Relaxed point defects in LaTh3Al8 (P6/mmm)

Each is one defect in a periodic cell, named by the atoms that it adds and removes. Nearby atoms may have rearranged, and its site needn't be the most stable one. Unless it was free, the lattice is the bulk crystal's, which may come from another functional.

One interstitial N atom (Al32La4NTh12), relaxed in r2SCAN with the lattice free:
49
Lattice="4.434 7.6805 0 4.434 -7.6805 0.0001 0 -0.0001 -16.8284" pbc="T T T"
Al 2.271 -1.245 -14.855
Al 6.603 -1.245 -14.855
Al 4.437 2.523 -14.902
Al 4.437 -5.096 -14.725
Al 4.437 -2.557 -14.712
Al 2.225 1.305 -14.72
Al 6.648 1.305 -14.72
Al 4.437 5.131 -14.66
Th 4.437 0.022 -12.644
Th 2.327 3.9 -12.644
Th 6.547 3.9 -12.644
N 4.437 4.992 -12.644
La 4.437 7.602 -12.644
Al 4.437 -5.096 -10.563
Al 4.437 -2.557 -10.575
Al 2.225 1.305 -10.567
Al 6.648 1.305 -10.567
Al 4.437 5.131 -10.627
Al 2.271 -1.245 -10.432
Al 6.603 -1.245 -10.432
Al 4.437 2.523 -10.385
La 4.437 -7.65 -8.456
Th 2.245 -3.833 -8.458
Th 6.629 -3.833 -8.458
Th 4.437 0 -8.43
Al 4.437 5.118 -6.371
Al 4.437 -5.095 -6.317
Al 4.437 -2.55 -6.326
Al 2.228 -1.277 -6.331
Al 6.646 -1.277 -6.331
Al 2.23 1.3 -6.329
Al 6.644 1.3 -6.329
Al 4.437 2.574 -6.336
Th 2.209 -3.825 -4.229
La 0.003 0.001 -4.23
Th 4.437 0.015 -4.23
Th 2.231 3.855 -4.23
Al 4.437 -5.095 -2.142
Al 4.437 -2.55 -2.133
Al 2.228 -1.277 -2.128
Al 6.646 -1.277 -2.128
Al 2.23 1.3 -2.13
Al 6.644 1.3 -2.13
Al 4.437 2.574 -2.123
Al 4.437 5.118 -2.088
La 4.437 -7.65 -0.003
Th 2.245 -3.833 -0.001
Th 6.629 -3.833 -0.001
Th 4.437 0 -0.029
